Relaxed structures from a DFT study of C on Si's site at the 90° Shockley partial in Si (Fd-3m)

They can include metastable forms and reference structures, such as a clean host or a free molecule. Learned potentials proposed many of the starting structures, and made any amorphous part.

The defect in the dipole's cell (CSi575), relaxed in r2SCAN:
576
Lattice="18.8602 -18.9094 0.0129 21.0645 18.9094 -0.0214 0 0 15.3992" pbc="T T T"
Si 19.64 -16.15 0.017
Si 21.828 -15.347 0.019
Si 15.067 -13.006 0.013
Si 21.739 -12.989 0.013
Si 17.289 -12.207 0.016
Si 23.924 -12.159 0.012
Si 10.549 -9.867 0.017
Si 17.261 -9.84 0.013
Si 23.902 -9.818 0.008
Si 19.487 -9.052 0.012
Si 19.52 -6.69 0.013
Si 26.126 -6.7 0.001
Si 8.258 -5.884 0.01
Si 15.071 -5.894 0.006
Si 21.749 -5.901 0.01
Si 28.336 -5.933 0.018
Si 15.172 -3.527 0.005
Si 21.861 -3.542 0.012
Si 3.669 -2.757 0.019
Si 17.448 -2.752 0.006
Si 24.099 -2.754 0.003
Si 17.742 -0.401 0.014
Si 1.076 0.396 0.027
Si 19.982 0.4 -0.004
Si 20.261 2.75 0.007
Si 34.012 2.675 -0.004
Si 7.342 2.796 0.001
Si 13.745 2.9 0.017
Si 29.333 3.428 0.05
Si 22.511 3.543 0.006
Si 36.218 3.535 -0.001
Si 15.952 3.616 0.008
Si 29.362 5.825 0.024
Si 22.617 5.902 0.005
Si 16.011 5.954 0.01
Si 31.61 6.64 -0.001
Si 18.224 6.715 0.004
Si 24.862 6.676 0.007
Si 24.891 9.043 0.004
Si 11.644 9.078 -0.012
Si 18.244 9.061 0.005
Si 27.128 9.825 0.015
Si 13.825 9.893 -0.006
Si 20.453 9.85 -0.001
Si 13.793 12.249 0.013
Si 20.415 12.206 -0.004
Si 27.101 12.202 0.001
Si 16.012 12.943 -0.005
Si 22.624 12.995 -0.005
Si 22.522 15.354 -0.009
Si 3.344 -0.396 0.079
Si 7.629 0.431 0.071
Si 13.351 0.617 0.264
Si 31.159 -0.705 0.581
Si 11.136 0.622 1.254
Si 33.339 -0.629 1.646
Si 11.72 -3.423 1.807
Si 10.579 2.874 1.759
Si 16.32 -16.151 1.937
Si 18.522 -15.347 1.942
Si 18.422 -12.99 1.938
Si 25.024 -12.958 1.923
Si 13.896 -12.26 1.936
Si 20.63 -12.197 1.936
Si 13.893 -9.866 1.929
Si 20.6 -9.84 1.933
Si 27.187 -9.817 1.908
Si 16.133 -9.063 1.94
Si 29.404 -9.091 1.926
Si 9.431 -9.044 1.943
Si 22.81 -9.04 1.934
Si 29.402 -6.774 1.929
Si 16.168 -6.685 1.942
Si 22.84 -6.689 1.933
Si 9.434 -6.638 1.931
Si 18.416 -5.904 1.939
Si 25.057 -5.908 1.926
Si 11.687 -5.823 1.87
Si 25.191 -3.559 1.908
Si 4.825 -3.536 1.948
Si 18.525 -3.539 1.943
Si 33.748 -2.914 1.932
Si 20.779 -2.75 1.933
Si 27.427 -2.794 1.925
Si 14.061 -2.698 1.91
Si 21.052 -0.398 1.914
Si 27.624 -0.438 1.875
Si 23.325 0.389 1.864
Si 37.695 0.397 1.906
Si 23.622 2.738 1.919
Si 4.075 2.761 1.934
Si 16.966 2.764 1.938
Si 32.738 3.366 1.917
Si 19.194 3.549 1.934
Si 25.917 3.484 1.914
Si 6.226 3.609 1.905
Si 12.713 3.739 1.92
Si 32.723 5.787 1.915
Si 19.296 5.904 1.93
Si 25.989 5.862 1.921
Si 12.733 6.048 1.929
Si 21.521 6.697 1.929
Si 8.342 6.77 1.863
Si 14.939 6.774 1.923
Si 28.266 9.025 1.939
Si 14.935 9.112 1.923
Si 21.553 9.058 1.927
Si 23.779 9.844 1.927
Si 17.147 9.852 1.928
Si 17.112 12.191 1.929
Si 23.75 12.21 1.923
Si 19.3 12.992 1.919
Si 25.975 13.006 1.927
Si 19.162 15.34 1.89
Si 21.359 16.14 1.902
Si 21.069 18.501 1.92
Si 31.595 -6.011 2.021
Si 31.572 -3.695 1.993
Si 7.051 -2.706 1.956
Si 14.532 -0.369 2.011
Si 4.475 0.414 2
Si 16.75 0.408 1.963
Si 30.4 2.598 2.01
Si 28.251 6.624 1.961
Si 6.789 -0.338 2.106
Si 29.839 0.27 2.27
Si 11.233 -0.338 3.463
Si 34.242 0.325 3.667
Si 9.468 3.686 3.695
Si 26.09 -9.07 3.84
Si 12.776 -9.035 3.847
Si 12.793 -6.633 3.825
Si 21.877 -3.548 3.846
Si 24.113 -2.763 3.836
Si 10.656 -2.646 3.754
Si 24.308 -0.408 3.821
Si 36.556 -0.421 3.779
Si 1.095 0.402 3.841
Si 26.527 0.36 3.769
Si 33.984 2.693 3.823
Si 13.684 2.79 3.827
Si 22.526 3.538 3.847
Si 36.207 3.526 3.833
Si 22.628 5.903 3.849
Si 9.449 6.01 3.765
Si 24.877 6.679 3.845
Si 18.231 9.041 3.849
Si 24.908 9.056 3.847
Si 20.439 9.841 3.85
Si 20.406 12.198 3.846
Si 27.143 12.249 3.848
Si 22.613 12.985 3.845
Si 22.494 15.341 3.831
Si 18.096 16.143 3.836
Si 19.644 -16.148 3.867
Si 21.83 -15.343 3.87
Si 15.064 -13.016 3.857
Si 21.733 -12.992 3.862
Si 17.288 -12.215 3.861
Si 23.926 -12.194 3.858
Si 10.548 -9.88 3.861
Si 23.891 -9.851 3.856
Si 17.264 -9.849 3.859
Si 19.49 -9.059 3.858
Si 19.526 -6.697 3.857
Si 26.096 -6.743 3.851
Si 28.311 -6.044 3.853
Si 15.056 -5.868 3.865
Si 21.753 -5.903 3.856
Si 8.319 -5.806 3.865
Si 28.342 -3.739 3.86
Si 34.81 -3.619 3.888
Si 15.133 -3.49 3.872
Si 8.303 -3.389 3.856
Si 3.636 -2.769 3.859
Si 17.431 -2.737 3.871
Si 3.327 -0.407 3.868
Si 17.728 -0.386 3.924
Si 13.431 0.431 3.901
Si 20.002 0.398 3.875
Si 26.991 2.687 3.872
Si 20.274 2.75 3.857
Si 7.294 2.894 3.857
Si 15.898 3.572 3.853
Si 29.362 5.795 3.906
Si 15.984 5.928 3.851
Si 31.61 6.621 3.85
Si 18.205 6.692 3.852
Si 11.641 6.778 3.852
Si 11.636 9.097 3.859
Si 13.852 9.824 3.878
Si 27.149 9.854 3.857
Si 13.838 12.144 3.914
Si 16.018 12.951 3.867
Si 30.477 -2.885 3.983
Si 29.334 3.386 3.963
Si 7.7 0.603 4.124
Si 29.921 -0.639 4.504
Si 9.905 0.61 5.125
Si 27.711 -0.619 5.515
Si 10.445 2.854 5.628
Si 11.709 -3.433 5.739
Si 33.416 -0.437 5.709
Si 37.69 0.392 5.699
Si 8.355 6.749 5.715
Si 21.096 18.508 5.74
Si 16.297 -16.158 5.785
Si 18.505 -15.358 5.791
Si 18.412 -12.999 5.789
Si 25.022 -12.944 5.797
Si 13.94 -12.212 5.783
Si 20.621 -12.207 5.789
Si 20.589 -9.851 5.787
Si 13.916 -9.834 5.77
Si 27.194 -9.827 5.761
Si 9.43 -9.055 5.789
Si 22.797 -9.058 5.781
Si 29.399 -9.063 5.796
Si 16.152 -9.048 5.782
Si 9.432 -6.651 5.785
Si 16.184 -6.679 5.778
Si 22.823 -6.712 5.783
Si 29.397 -6.742 5.805
Si 31.6 -5.999 5.847
Si 18.431 -5.902 5.782
Si 25.035 -5.942 5.778
Si 11.68 -5.833 5.763
Si 4.799 -3.553 5.781
Si 25.108 -3.607 5.78
Si 18.552 -3.543 5.781
Si 27.319 -2.899 5.77
Si 20.813 -2.751 5.781
Si 33.7 -2.799 5.788
Si 7.013 -2.71 5.771
Si 14.019 -2.691 5.819
Si 21.077 -0.401 5.791
Si 4.311 0.406 5.821
Si 16.59 0.42 5.846
Si 23.319 0.397 5.773
Si 23.607 2.748 5.781
Si 4.076 2.771 5.783
Si 16.949 2.768 5.786
Si 19.189 3.543 5.777
Si 25.883 3.517 5.78
Si 32.857 3.496 5.783
Si 6.234 3.63 5.8
Si 12.657 3.589 5.755
Si 12.701 5.934 5.763
Si 19.291 5.902 5.778
Si 25.976 5.884 5.779
Si 32.784 5.871 5.773
Si 28.237 6.64 5.807
Si 14.912 6.704 5.786
Si 21.52 6.69 5.774
Si 14.932 9.042 5.802
Si 28.261 9.033 5.786
Si 21.548 9.052 5.774
Si 17.142 9.816 5.778
Si 23.776 9.833 5.773
Si 17.119 12.155 5.775
Si 23.743 12.2 5.769
Si 19.301 12.988 5.772
Si 25.965 12.992 5.77
Si 19.205 15.344 5.767
Si 21.392 16.145 5.767
Si 31.576 -3.68 5.898
Si 6.521 -0.374 5.883
Si 14.268 -0.328 5.947
Si 30.635 2.66 5.886
Si 31.229 0.352 6.163
Si 9.813 -0.371 7.311
Si 26.8 0.321 7.541
Si 10.404 -2.681 7.596
Si 24.473 -0.413 7.643
Si 34.519 0.367 7.596
Si 9.464 3.678 7.588
Si 9.441 6.001 7.643
Si 19.637 -16.151 7.718
Si 21.826 -15.348 7.719
Si 15.072 -12.999 7.714
Si 21.738 -12.99 7.714
Si 17.293 -12.202 7.716
Si 23.923 -12.16 7.713
Si 10.55 -9.872 7.716
Si 17.264 -9.836 7.713
Si 23.901 -9.818 7.709
Si 12.785 -9.055 7.697
Si 19.491 -9.049 7.712
Si 26.108 -9.037 7.687
Si 12.815 -6.668 7.674
Si 19.525 -6.688 7.712
Si 26.133 -6.697 7.704
Si 8.256 -5.885 7.708
Si 15.072 -5.894 7.704
Si 21.756 -5.899 7.71
Si 28.346 -5.932 7.728
Si 28.399 -3.588 7.74
Si 34.8 -3.638 7.688
Si 8.178 -3.511 7.697
Si 15.174 -3.527 7.702
Si 21.883 -3.54 7.718
Si 3.66 -2.759 7.725
Si 17.451 -2.751 7.701
Si 24.13 -2.756 7.718
Si 17.744 -0.399 7.712
Si 36.724 -0.413 7.66
Si 1.072 0.394 7.73
Si 19.986 0.399 7.695
Si 20.262 2.75 7.705
Si 27.032 2.683 7.67
Si 34.015 2.699 7.713
Si 7.339 2.792 7.701
Si 13.743 2.902 7.718
Si 22.513 3.542 7.704
Si 36.224 3.545 7.704
Si 15.95 3.623 7.713
Si 29.368 5.808 7.727
Si 22.617 5.901 7.703
Si 16.007 5.963 7.721
Si 31.611 6.632 7.7
Si 11.645 6.745 7.684
Si 18.223 6.715 7.706
Si 24.863 6.673 7.705
Si 24.891 9.042 7.702
Si 11.642 9.067 7.693
Si 18.242 9.06 7.71
Si 13.845 9.835 7.729
Si 27.128 9.821 7.71
Si 20.45 9.852 7.702
Si 20.413 12.208 7.701
Si 27.1 12.2 7.699
Si 16.019 12.939 7.689
Si 22.623 12.995 7.697
Si 22.51 15.353 7.703
Si 18.093 16.132 7.693
Si 3.34 -0.399 7.781
Si 7.627 0.428 7.771
Si 29.343 3.403 7.757
Si 13.823 12.165 7.762
Si 30.61 -2.872 7.905
Si 13.35 0.619 7.964
Si 31.144 -0.626 8.353
Si 11.135 0.621 8.955
Si 33.344 -0.616 9.353
Si 11.72 -3.423 9.505
Si 10.579 2.874 9.461
Si 16.321 -16.15 9.643
Si 18.522 -15.346 9.644
Si 18.423 -12.989 9.639
Si 25.025 -12.956 9.623
Si 13.896 -12.26 9.638
Si 20.631 -12.196 9.637
Si 13.893 -9.865 9.629
Si 20.602 -9.839 9.634
Si 27.19 -9.815 9.609
Si 16.133 -9.063 9.639
Si 29.407 -9.088 9.629
Si 9.431 -9.044 9.641
Si 22.811 -9.038 9.637
Si 29.407 -6.769 9.641
Si 16.168 -6.685 9.64
Si 22.842 -6.687 9.634
Si 9.434 -6.638 9.629
Si 18.416 -5.904 9.637
Si 25.06 -5.905 9.63
Si 11.687 -5.824 9.568
Si 4.826 -3.536 9.649
Si 18.525 -3.539 9.639
Si 33.745 -2.907 9.635
Si 14.06 -2.698 9.607
Si 20.779 -2.75 9.629
Si 21.056 -0.398 9.614
Si 27.636 -0.435 9.592
Si 23.332 0.388 9.565
Si 37.697 0.398 9.618
Si 23.624 2.738 9.618
Si 4.075 2.762 9.633
Si 16.966 2.764 9.638
Si 32.735 3.368 9.637
Si 19.195 3.549 9.633
Si 25.918 3.484 9.615
Si 6.227 3.61 9.605
Si 12.712 3.739 9.623
Si 32.721 5.788 9.622
Si 19.296 5.904 9.63
Si 25.989 5.862 9.62
Si 12.733 6.048 9.635
Si 21.521 6.697 9.628
Si 8.343 6.772 9.563
Si 14.94 6.774 9.649
Si 28.267 9.025 9.635
Si 21.553 9.058 9.627
Si 23.779 9.844 9.625
Si 17.146 9.854 9.634
Si 17.109 12.193 9.631
Si 23.75 12.21 9.624
Si 19.298 12.992 9.628
Si 25.975 13.005 9.626
Si 19.158 15.34 9.643
Si 21.357 16.14 9.631
Si 21.07 18.502 9.629
Si 31.601 -6.002 9.73
Si 25.196 -3.555 9.654
Si 27.434 -2.79 9.699
Si 7.051 -2.706 9.656
Si 14.532 -0.369 9.709
Si 4.475 0.414 9.699
Si 16.75 0.408 9.66
Si 30.393 2.602 9.749
Si 28.251 6.624 9.657
Si 14.935 9.112 9.673
Si 6.789 -0.338 9.806
Si 31.579 -3.686 9.889
Si 29.838 0.275 10.056
Si 11.234 -0.339 11.162
Si 34.226 0.302 11.39
Si 9.47 3.692 11.396
Si 26.095 -9.065 11.542
Si 12.776 -9.032 11.546
Si 12.793 -6.631 11.524
Si 24.086 -2.759 11.549
Si 10.658 -2.647 11.453
Si 24.309 -0.405 11.527
Si 36.545 -0.419 11.488
Si 1.1 0.405 11.545
Si 26.532 0.361 11.481
Si 33.981 2.679 11.538
Si 13.685 2.788 11.528
Si 22.526 3.539 11.544
Si 36.203 3.521 11.537
Si 22.629 5.904 11.547
Si 9.453 6.019 11.467
Si 24.876 6.68 11.543
Si 24.909 9.057 11.545
Si 20.406 12.195 11.55
Si 27.144 12.25 11.546
Si 22.614 12.985 11.547
Si 22.505 15.342 11.542
Si 19.648 -16.146 11.568
Si 21.833 -15.34 11.57
Si 15.061 -13.019 11.558
Si 21.736 -12.99 11.563
Si 17.285 -12.217 11.561
Si 23.929 -12.191 11.558
Si 10.548 -9.873 11.562
Si 17.262 -9.851 11.558
Si 23.895 -9.848 11.558
Si 19.487 -9.06 11.558
Si 19.522 -6.699 11.556
Si 26.095 -6.74 11.554
Si 28.309 -6.04 11.563
Si 15.056 -5.868 11.563
Si 21.747 -5.904 11.556
Si 8.32 -5.805 11.563
Si 28.427 -3.742 11.623
Si 34.714 -3.616 11.638
Si 15.131 -3.49 11.569
Si 21.857 -3.549 11.55
Si 8.307 -3.389 11.553
Si 3.644 -2.767 11.564
Si 17.427 -2.739 11.566
Si 3.332 -0.404 11.57
Si 17.727 -0.388 11.621
Si 13.432 0.429 11.601
Si 20.001 0.398 11.571
Si 20.274 2.75 11.555
Si 26.987 2.693 11.578
Si 7.297 2.898 11.556
Si 15.9 3.564 11.558
Si 29.357 5.818 11.611
Si 15.988 5.919 11.561
Si 31.609 6.63 11.552
Si 18.206 6.693 11.554
Si 11.644 6.787 11.556
Si 18.233 9.043 11.553
Si 11.64 9.109 11.564
Si 20.442 9.839 11.552
Si 13.834 9.888 11.614
Si 27.15 9.856 11.554
Si 16.007 12.961 11.562
Si 18.028 16.141 11.578
Si 29.321 3.419 11.673
Si 13.804 12.233 11.672
Si 7.703 0.606 11.823
Si 30.619 -2.993 12.013
Si 29.945 -0.707 12.282
Si 9.907 0.611 12.824
Si 27.707 -0.64 13.226
Si 10.446 2.856 13.328
Si 11.71 -3.433 13.439
Si 33.342 -0.508 13.401
Si 37.691 0.393 13.398
Si 8.372 6.78 13.415
Si 21.096 18.51 13.439
Si 16.3 -16.158 13.484
Si 18.507 -15.358 13.49
Si 18.412 -12.999 13.489
Si 25.036 -12.926 13.496
Si 13.94 -12.209 13.482
Si 20.62 -12.208 13.488
Si 20.586 -9.853 13.486
Si 13.916 -9.832 13.47
Si 27.225 -9.786 13.461
Si 9.429 -9.05 13.489
Si 22.794 -9.061 13.48
Si 16.151 -9.047 13.481
Si 29.439 -8.999 13.496
Si 16.182 -6.679 13.478
Si 22.814 -6.716 13.482
Si 29.454 -6.655 13.504
Si 9.433 -6.647 13.485
Si 18.427 -5.903 13.481
Si 25.023 -5.949 13.477
Si 11.681 -5.831 13.463
Si 4.811 -3.552 13.48
Si 25.086 -3.617 13.479
Si 18.539 -3.543 13.48
Si 27.294 -2.916 13.47
Si 33.374 -2.926 13.507
Si 7.022 -2.708 13.47
Si 14.02 -2.692 13.518
Si 20.792 -2.75 13.48
Si 21.07 -0.4 13.49
Si 4.318 0.413 13.521
Si 16.592 0.414 13.545
Si 23.309 0.402 13.471
Si 4.085 2.78 13.482
Si 16.953 2.758 13.485
Si 23.602 2.752 13.48
Si 19.19 3.542 13.477
Si 25.876 3.524 13.481
Si 32.855 3.506 13.483
Si 6.243 3.643 13.5
Si 12.659 3.59 13.454
Si 12.702 5.935 13.463
Si 19.294 5.901 13.477
Si 25.973 5.89 13.479
Si 32.784 5.879 13.473
Si 14.91 6.712 13.486
Si 21.523 6.689 13.474
Si 28.23 6.658 13.509
Si 21.553 9.049 13.474
Si 28.258 9.045 13.486
Si 14.928 9.054 13.501
Si 17.139 9.823 13.478
Si 23.779 9.833 13.472
Si 17.109 12.164 13.474
Si 23.746 12.198 13.468
Si 19.295 12.987 13.472
Si 25.968 12.992 13.47
Si 19.196 15.343 13.465
Si 21.386 16.147 13.466
Si 31.593 -5.648 13.56
C 31.576 -3.675 13.602
Si 6.526 -0.372 13.583
Si 14.268 -0.33 13.647
Si 30.626 2.695 13.585
Si 31.215 0.399 13.875
Si 9.814 -0.37 15.01
Si 26.784 0.322 15.233
Si 34.719 -3.642 15.345
Si 30.736 -2.988 15.281
Si 10.407 -2.68 15.296
Si 24.459 -0.412 15.338
Si 36.711 -0.414 15.349
Si 34.494 0.327 15.264
Si 9.466 3.684 15.286
Si 9.444 6.008 15.34
Si 12.785 -9.053 15.397
Si 26.11 -9.036 15.385
Si 12.815 -6.667 15.375
Si 28.461 -3.598 15.38
Si 8.182 -3.51 15.398
Si 27.027 2.685 15.365
Si 11.647 6.753 15.38
Si 18.034 16.132 15.352
